Relaxed structures from a DFT study of one He atom in densified amorphous SiO2

They can include metastable forms, forms that only their symmetry keeps from distorting, and reference structures, such as a clean host or a free molecule. Many lattices were held, and may come from another functional. Learned potentials proposed many of the starting structures, and made any amorphous part.

A cell of the film with one added He (1 He, 80 O and 40 Si atoms), relaxed in r2SCAN+rVV10:
121
Lattice="11.7493 -0.0662 -0.1625 -0.0661 11.8733 -0.0341 -0.1629 -0.0379 11.2884" pbc="T T T"
O 8.037 5.265 -0.066
O 3.202 7.346 0.053
Si 1.997 6.288 0.247
O 0.619 7.156 0.35
O 2.309 9.866 0.377
Si 9.544 4.987 0.51
Si 3.489 8.807 0.648
Si 10.331 10.563 0.641
O 0.089 11.151 0.585
O 6.86 7.469 0.673
O 10.382 8.942 0.787
O 6.173 1.747 0.914
O 2.156 1.252 1.114
O 10.123 6.323 1.21
Si 11.156 7.563 1.169
O 6.197 11.077 1.228
O 2.19 5.327 1.538
O 9.36 3.807 1.571
O 9.867 11.434 1.935
Si 5.982 0.584 2.074
Si 6.889 7.519 2.281
O 3.588 8.525 2.26
O 11.672 1.61 2.415
Si 1.535 1.627 2.547
O 4.468 4.317 2.475
O 4.495 0.873 2.655
O 6.049 8.836 2.739
Si 2.865 4.507 2.763
O 8.395 7.768 2.832
O 0.082 7.948 2.76
O 6.289 6.153 2.901
Si 10.399 0.765 2.974
O 2.142 3.069 2.969
Si 8.786 3.379 3.012
O 9.148 1.798 3.142
O 7.171 3.672 3.069
Si 5.858 4.635 3.281
Si 4.584 9.022 3.437
O 6.815 0.332 3.458
O 2.039 0.376 3.451
Si 3.608 0.158 3.805
O 4.03 10.495 3.81
O 8.395 10.184 3.949
O 9.624 4.239 4.117
O 2.566 5.378 4.108
Si 8.668 8.609 4.195
Si -0.012 8.25 4.329
O 10.88 0.194 4.428
O 10.199 8.392 4.638
Si 7.322 11.219 4.578
O 0.945 9.509 4.746
O 5.357 4.463 4.807
O 4.845 8.229 4.849
O 0.573 6.968 5.091
O 3.688 0.889 5.253
O 0.418 4.438 5.295
Si 1.482 5.651 5.276
O 7.563 8.088 5.279
Si 10.618 4.001 5.382
O 6.244 10.33 5.441
O 8.118 0.247 5.701
O 10.599 2.441 5.699
Si 11.23 0.974 5.82
Si 6.134 8.727 5.755
O 7.524 4.515 6.16
Si 1.576 9.615 6.244
O 1.077 1.191 6.269
Si 5.91 4.427 6.306
Si 2.62 0.682 6.474
O 2.643 8.435 6.517
O 2.377 10.959 6.586
O 10.054 4.827 6.66
O 2.261 5.864 6.683
O 10.349 0.317 7.033
Si 8.727 0.544 7.144
O 5.321 3.151 7.115
O 5.524 5.762 7.094
Si 8.574 5.084 7.244
O 0.301 9.413 7.234
O 5.934 8.333 7.314
O 8.157 2.035 7.425
O 8.424 6.663 7.58
Si 2.586 7.193 7.556
O 3.355 1.402 7.723
Si 5.458 6.988 8.117
Si 4.191 2.717 8.203
O 3.11 3.94 8.299
O 8.767 9.235 8.379
O 8.065 11.61 8.38
O 3.903 7.131 8.46
O 10.702 7.528 8.517
He 4.058 10.145 8.514
O 8.223 4.31 8.639
Si 9.119 7.686 8.62
Si 0.233 8.549 8.602
O 1.453 7.514 8.652
Si 8.314 2.706 8.879
O 0.396 3.676 8.95
O 9.828 2.342 9.268
Si 1.942 3.944 9.413
Si 8.278 10.393 9.406
O 6.228 6.659 9.497
O 4.907 2.503 9.647
O 0.295 9.603 9.806
Si 11.037 3.154 9.906
O 7.372 2.102 10.034
O 1.613 0.086 10.111
O 8.651 7.379 10.131
O 5.455 0.074 10.241
O 1.905 5.3 10.247
O 6.926 9.9 10.155
O 2.38 2.664 10.309
Si 5.915 1.614 10.553
O 9.28 10.823 10.605
O 10.459 4.45 10.69
Si 7.314 6.659 10.689
Si 1.03 10.603 10.82
Si 1.478 1.494 10.925
O -0.01 2.127 11.03
Si 5.717 10.556 11.001
O 4.592 9.415 11.16

A cell of the film with one added He (1 He, 80 O and 40 Si atoms), relaxed in r2SCAN+rVV10:
121
Lattice="11.7493 -0.0662 -0.1625 -0.0661 11.8733 -0.0341 -0.1629 -0.0379 11.2884" pbc="T T T"
O 8.035 5.27 -0.064
O 3.195 7.338 0.046
Si 1.987 6.289 0.257
O 0.615 7.166 0.364
O 2.319 9.868 0.376
Si 9.543 4.989 0.511
Si 3.495 8.8 0.632
Si 10.33 10.562 0.642
O 0.093 11.139 0.6
O 6.868 7.478 0.675
O 10.368 8.942 0.796
O 6.167 1.734 0.905
O 2.155 1.252 1.112
O 10.124 6.321 1.218
Si 11.149 7.569 1.18
O 6.164 11.062 1.216
O 9.357 3.807 1.571
O 2.185 5.334 1.551
O 9.856 11.443 1.926
Si 5.976 0.571 2.065
O 3.611 8.521 2.242
Si 6.897 7.52 2.284
O 11.672 1.611 2.413
Si 1.535 1.626 2.546
O 4.468 4.317 2.474
O 4.499 0.872 2.665
O 6.063 8.84 2.747
Si 2.865 4.506 2.768
O 8.403 7.757 2.842
O 0.076 7.965 2.769
O 6.287 6.154 2.896
Si 10.394 0.768 2.966
O 2.142 3.068 2.969
Si 8.784 3.383 3.013
O 9.147 1.803 3.143
O 7.169 3.674 3.07
Si 5.856 4.638 3.28
O 6.828 0.315 3.436
O 2.04 0.376 3.45
Si 4.591 9.019 3.431
Si 3.606 0.151 3.807
O 4.021 10.485 3.806
O 8.412 10.174 3.951
O 9.624 4.244 4.116
O 2.572 5.371 4.117
Si 8.674 8.599 4.204
Si -0.008 8.258 4.341
O 10.873 0.189 4.417
Si 7.329 11.208 4.564
O 10.203 8.382 4.658
O 5.354 4.471 4.807
O 4.843 8.218 4.842
O 0.947 9.519 4.764
O 0.587 6.974 5.091
O 3.687 0.873 5.261
O 0.417 4.445 5.3
Si 1.487 5.653 5.281
O 7.563 8.079 5.284
Si 10.617 4.001 5.382
O 6.243 10.317 5.411
O 8.109 0.239 5.696
O 10.601 2.439 5.688
Si 6.131 8.721 5.748
Si 11.227 0.97 5.807
O 7.52 4.514 6.159
O 1.073 1.178 6.251
Si 5.906 4.437 6.306
Si 1.581 9.619 6.263
Si 2.615 0.681 6.48
O 2.648 8.437 6.527
O 2.385 10.958 6.625
O 10.05 4.819 6.664
O 2.266 5.866 6.688
O 10.348 0.314 7.021
Si 8.728 0.54 7.135
O 5.31 3.165 7.117
O 5.53 5.776 7.092
Si 8.57 5.08 7.246
O 0.303 9.412 7.248
O 5.926 8.345 7.312
He 5.614 0.055 7.445
O 8.157 2.032 7.417
O 8.423 6.658 7.584
Si 2.59 7.192 7.563
O 3.323 1.435 7.721
Si 5.461 6.998 8.118
Si 4.178 2.734 8.206
O 3.109 3.965 8.317
O 8.773 9.23 8.377
O 8.081 11.608 8.377
O 3.906 7.132 8.468
O 10.705 7.518 8.517
O 8.214 4.303 8.639
Si 9.124 7.681 8.62
Si 0.234 8.542 8.611
O 1.456 7.51 8.66
Si 8.308 2.698 8.874
O 0.389 3.67 8.947
O 9.822 2.337 9.27
Si 1.931 3.946 9.419
Si 8.288 10.391 9.402
O 6.234 6.671 9.498
O 4.899 2.502 9.646
O 0.292 9.592 9.819
Si 11.03 3.152 9.906
O 7.363 2.09 10.023
O 1.601 0.082 10.113
O 8.658 7.379 10.134
O 6.933 9.905 10.15
O 5.44 0.067 10.228
O 2.372 2.66 10.305
O 1.875 5.294 10.264
Si 5.905 1.606 10.543
O 9.291 10.822 10.599
O 10.454 4.45 10.688
Si 7.318 6.666 10.691
Si 1.03 10.597 10.827
Si 1.471 1.492 10.924
O -0.016 2.126 11.032
Si 5.707 10.548 10.981
O 4.59 9.397 11.118

A cell of the film with one added He (1 He, 80 O and 40 Si atoms), relaxed in r2SCAN+rVV10:
121
Lattice="11.7493 -0.0662 -0.1625 -0.0661 11.8733 -0.0341 -0.1629 -0.0379 11.2884" pbc="T T T"
O 8.023 5.268 -0.073
O 3.191 7.354 0.032
Si 1.999 6.289 0.247
O 0.616 7.147 0.369
O 2.313 9.877 0.382
Si 9.527 4.991 0.51
Si 3.491 8.81 0.629
Si 10.329 10.567 0.634
O 0.089 11.152 0.584
O 6.874 7.482 0.679
O 10.378 8.947 0.779
O 6.167 1.738 0.904
O 2.155 1.239 1.107
O 10.1 6.335 1.199
Si 11.144 7.567 1.171
O 6.157 11.067 1.214
O 2.23 5.333 1.532
O 9.338 3.819 1.579
O 9.864 11.439 1.928
Si 5.973 0.576 2.065
O 3.613 8.525 2.238
Si 6.903 7.522 2.288
O 11.677 1.611 2.414
Si 1.539 1.622 2.541
O 4.483 4.309 2.48
He -0.033 4.669 2.648
O 4.496 0.88 2.662
O 6.066 8.84 2.747
Si 2.881 4.501 2.761
O 8.406 7.766 2.849
O 0.059 7.955 2.767
O 6.3 6.152 2.9
Si 10.401 0.765 2.969
O 2.155 3.063 2.955
Si 8.784 3.379 3.023
O 9.152 1.799 3.142
O 7.169 3.665 3.091
Si 5.865 4.638 3.29
O 6.822 0.318 3.436
O 2.04 0.373 3.449
Si 4.593 9.023 3.428
Si 3.607 0.156 3.805
O 4.028 10.492 3.8
O 8.407 10.182 3.961
O 9.626 4.231 4.131
O 2.564 5.363 4.106
Si 8.673 8.608 4.212
Si -0.014 8.248 4.339
O 10.881 0.189 4.422
Si 7.324 11.218 4.57
O 10.202 8.387 4.666
O 5.353 4.483 4.814
O 4.844 8.229 4.842
O 0.949 9.505 4.755
O 0.579 6.959 5.085
O 3.686 0.879 5.257
O 0.421 4.431 5.316
Si 1.486 5.642 5.278
O 7.56 8.091 5.291
Si 10.62 3.992 5.396
O 6.241 10.333 5.431
O 8.106 0.259 5.691
O 10.607 2.431 5.707
Si 11.23 0.96 5.819
Si 6.127 8.733 5.754
O 7.522 4.516 6.162
O 1.076 1.161 6.272
Si 5.909 4.438 6.312
Si 1.586 9.61 6.252
Si 2.624 0.669 6.482
O 2.647 8.424 6.518
O 2.401 10.944 6.609
O 10.053 4.817 6.673
O 2.268 5.858 6.682
O 10.34 0.302 7.026
Si 8.721 0.543 7.135
O 5.315 3.162 7.117
O 5.532 5.774 7.102
Si 8.571 5.082 7.249
O 0.309 9.416 7.242
O 5.918 8.349 7.316
O 8.16 2.037 7.421
O 8.421 6.662 7.582
Si 2.586 7.185 7.558
O 3.352 1.407 7.724
Si 5.455 7.001 8.122
Si 4.185 2.723 8.204
O 3.102 3.943 8.302
O 8.768 9.236 8.375
O 8.057 11.609 8.37
O 3.899 7.127 8.467
O 10.701 7.527 8.511
O 8.217 4.308 8.643
O 1.449 7.504 8.65
Si 9.119 7.687 8.617
Si 0.234 8.544 8.604
Si 8.312 2.703 8.878
O 0.387 3.673 8.954
O 9.824 2.338 9.272
Si 1.933 3.943 9.415
Si 8.279 10.396 9.399
O 6.226 6.681 9.503
O 4.902 2.509 9.647
O 0.299 9.591 9.815
Si 11.031 3.153 9.912
O 7.367 2.096 10.028
O 1.603 0.085 10.103
O 8.654 7.381 10.13
O 5.449 0.073 10.219
O 1.889 5.298 10.249
O 6.931 9.903 10.153
O 2.374 2.662 10.308
Si 5.909 1.611 10.543
O 9.284 10.831 10.594
O 10.449 4.446 10.699
Si 7.314 6.67 10.691
Si 1.03 10.602 10.82
Si 1.473 1.491 10.922
O -0.013 2.128 11.036
Si 5.705 10.554 10.978
O 4.583 9.408 11.112

A cell of the film with one added He (1 He, 80 O and 40 Si atoms), relaxed in r2SCAN+rVV10:
121
Lattice="11.7493 -0.0662 -0.1625 -0.0661 11.8733 -0.0341 -0.1629 -0.0379 11.2884" pbc="T T T"
O 8.028 5.272 -0.067
O 3.192 7.334 0.018
Si 1.987 6.297 0.279
O 2.379 9.889 0.321
O 0.62 7.179 0.4
Si 9.536 4.984 0.505
Si 3.552 8.808 0.53
Si 10.346 10.557 0.633
O 0.127 11.104 0.639
O 6.921 7.506 0.685
O 10.351 8.937 0.794
O 6.178 1.695 0.872
O 2.154 1.213 1.095
O 10.119 6.314 1.211
Si 11.133 7.569 1.199
O 5.978 11.028 1.179
O 9.354 3.804 1.567
O 2.2 5.379 1.597
O 9.847 11.444 1.904
Si 5.944 0.551 2.039
O 3.769 8.589 2.126
Si 6.954 7.527 2.295
O 11.674 1.598 2.398
Si 1.537 1.611 2.526
O 4.475 4.324 2.48
O 4.513 0.94 2.696
Si 2.872 4.499 2.782
O 0.023 7.964 2.805
O 6.173 8.874 2.776
O 2.143 3.058 2.924
O 6.304 6.165 2.878
O 8.454 7.728 2.881
Si 10.393 0.761 2.952
Si 8.785 3.376 3.009
O 9.147 1.796 3.134
O 7.171 3.676 3.07
Si 5.867 4.653 3.276
O 6.848 0.245 3.365
O 2.05 0.377 3.447
Si 4.669 9.069 3.38
Si 3.618 0.176 3.808
O 4.056 10.516 3.768
He 2.545 7.746 3.909
O 8.451 10.159 3.99
O 9.63 4.225 4.118
O 2.574 5.302 4.164
Si 8.685 8.58 4.248
O 10.878 0.177 4.399
Si -0.031 8.223 4.386
Si 7.341 11.198 4.545
O 10.196 8.349 4.745
O 5.365 4.506 4.805
O 4.852 8.252 4.798
O 0.925 9.486 4.798
O 0.559 6.917 5.104
O 3.684 0.877 5.27
O 0.418 4.389 5.321
Si 1.474 5.607 5.309
O 7.55 8.071 5.303
Si 10.612 3.97 5.39
O 6.254 10.33 5.417
O 8.087 0.279 5.659
O 10.586 2.408 5.695
Si 6.119 8.731 5.742
Si 11.221 0.941 5.801
O 7.528 4.502 6.155
O 1.065 1.141 6.263
Si 5.914 4.441 6.304
Si 1.589 9.602 6.281
Si 2.616 0.665 6.487
O 2.647 8.409 6.54
O 2.411 10.937 6.619
O 10.054 4.801 6.667
O 2.243 5.844 6.717
O 10.327 0.276 6.999
Si 8.711 0.535 7.108
O 5.298 3.167 7.096
O 5.559 5.773 7.11
Si 8.574 5.075 7.243
O 5.893 8.354 7.304
O 0.325 9.42 7.286
O 8.156 2.028 7.41
O 8.428 6.655 7.575
Si 2.585 7.171 7.582
O 3.33 1.425 7.725
Si 5.463 7.003 8.124
Si 4.184 2.731 8.199
O 3.119 3.963 8.334
O 8.063 11.592 8.345
O 8.796 9.225 8.372
O 3.906 7.098 8.476
O 10.717 7.496 8.499
O 8.22 4.3 8.637
Si 9.138 7.672 8.61
Si 0.241 8.53 8.633
O 1.468 7.504 8.691
Si 8.327 2.696 8.863
O 0.402 3.671 8.95
O 9.844 2.334 9.241
Si 1.941 3.939 9.436
Si 8.327 10.4 9.389
O 6.244 6.707 9.506
O 4.922 2.503 9.63
Si 11.037 3.153 9.9
O 0.273 9.566 9.853
O 7.392 2.088 10.02
O 1.559 0.078 10.087
O 5.485 0.061 10.148
O 8.684 7.366 10.124
O 7.001 9.92 10.187
O 2.382 2.639 10.304
O 1.863 5.268 10.309
Si 5.93 1.594 10.511
O 9.36 10.843 10.558
O 10.444 4.445 10.679
Si 7.335 6.68 10.693
Si 1.035 10.588 10.825
Si 1.464 1.48 10.914
O 4.608 9.353 10.921
Si 5.699 10.538 10.912
O -0.014 2.134 11.037

A cell of the film with one added He (1 He, 80 O and 40 Si atoms), relaxed in r2SCAN+rVV10:
121
Lattice="11.7493 -0.0662 -0.1625 -0.0661 11.8733 -0.0341 -0.1629 -0.0379 11.2884" pbc="T T T"
O 8.022 5.257 -0.046
O 3.225 7.344 0.211
O 2.249 9.847 0.185
Si 2.01 6.287 0.32
O 0.62 7.142 0.368
Si 9.53 4.99 0.532
Si 3.455 8.883 0.607
Si 10.309 10.552 0.634
O 0.061 11.155 0.571
O 6.889 7.482 0.661
O 10.366 8.93 0.755
O 6.195 1.738 0.906
O 2.148 1.171 1.089
O 10.111 6.325 1.231
Si 11.144 7.564 1.167
O 6.059 11.07 1.227
O 9.357 3.804 1.59
O 2.162 5.312 1.61
O 9.852 11.395 1.949
Si 5.966 0.595 2.078
O 3.543 8.869 2.232
Si 6.906 7.5 2.271
O 11.68 1.54 2.409
Si 1.54 1.559 2.527
O 4.462 4.28 2.488
O 4.519 0.987 2.703
O 6.037 8.802 2.709
Si 2.856 4.446 2.799
O 8.401 7.772 2.84
O 0.065 7.981 2.751
O 2.137 3.005 2.94
O 6.348 6.099 2.857
He 3.977 6.709 2.941
Si 10.398 0.724 2.983
Si 8.783 3.349 3.023
O 9.161 1.772 3.141
O 7.162 3.612 3.081
Si 5.867 4.603 3.271
O 6.832 0.292 3.431
Si 4.608 9.14 3.42
O 2.076 0.338 3.451
Si 3.646 0.24 3.846
O 4.173 10.621 3.899
O 8.419 10.174 3.983
O 9.605 4.208 4.14
O 2.559 5.249 4.187
Si 8.674 8.594 4.213
Si -0.004 8.239 4.327
O 10.879 0.166 4.443
Si 7.34 11.22 4.585
O 10.208 8.367 4.659
O 0.976 9.487 4.731
O 5.36 4.483 4.8
O 4.832 8.299 4.819
O 0.593 6.938 5.046
O 3.655 0.992 5.284
O 0.388 4.413 5.347
Si 1.464 5.612 5.317
O 7.545 8.071 5.274
Si 10.59 3.969 5.413
O 6.292 10.337 5.486
O 8.114 0.293 5.684
O 10.576 2.407 5.721
Si 11.212 0.942 5.842
Si 6.124 8.734 5.753
O 7.504 4.499 6.17
Si 1.609 9.615 6.226
O 1.053 1.156 6.313
Si 5.891 4.423 6.305
Si 2.61 0.693 6.504
O 2.654 8.423 6.53
O 2.427 10.956 6.561
O 10.029 4.799 6.687
O 2.197 5.872 6.744
O 10.325 0.282 7.049
Si 8.707 0.54 7.147
O 5.296 3.14 7.097
O 5.497 5.75 7.104
O 0.315 9.433 7.195
Si 8.547 5.076 7.254
O 5.9 8.321 7.305
O 8.16 2.035 7.445
O 8.392 6.658 7.564
Si 2.564 7.205 7.595
O 3.333 1.406 7.766
Si 5.44 6.98 8.123
Si 4.191 2.72 8.216
O 3.127 3.953 8.332
O 10.688 7.521 8.422
O 8.745 9.225 8.392
O 8.031 11.594 8.367
O 3.887 7.117 8.49
Si 9.11 7.673 8.596
Si 0.194 8.58 8.564
O 8.2 4.314 8.657
O 1.452 7.593 8.699
Si 8.333 2.713 8.893
O 0.425 3.729 8.995
O 9.861 2.375 9.255
Si 8.258 10.391 9.408
Si 1.974 3.969 9.46
O 6.232 6.661 9.494
O 4.939 2.522 9.647
O 0.135 9.664 9.742
Si 11.049 3.193 9.925
O 1.518 0.129 10.043
O 7.407 2.096 10.052
O 8.676 7.333 10.111
O 5.468 0.089 10.21
O 6.917 9.902 10.176
O 2.395 2.673 10.345
O 1.97 5.323 10.303
Si 5.939 1.619 10.547
O 9.254 10.84 10.607
O 10.444 4.476 10.704
Si 7.323 6.651 10.682
Si 0.942 10.633 10.735
Si 1.462 1.504 10.919
Si 5.68 10.565 10.974
O -0.004 2.179 11.068
O 4.549 9.425 11.056
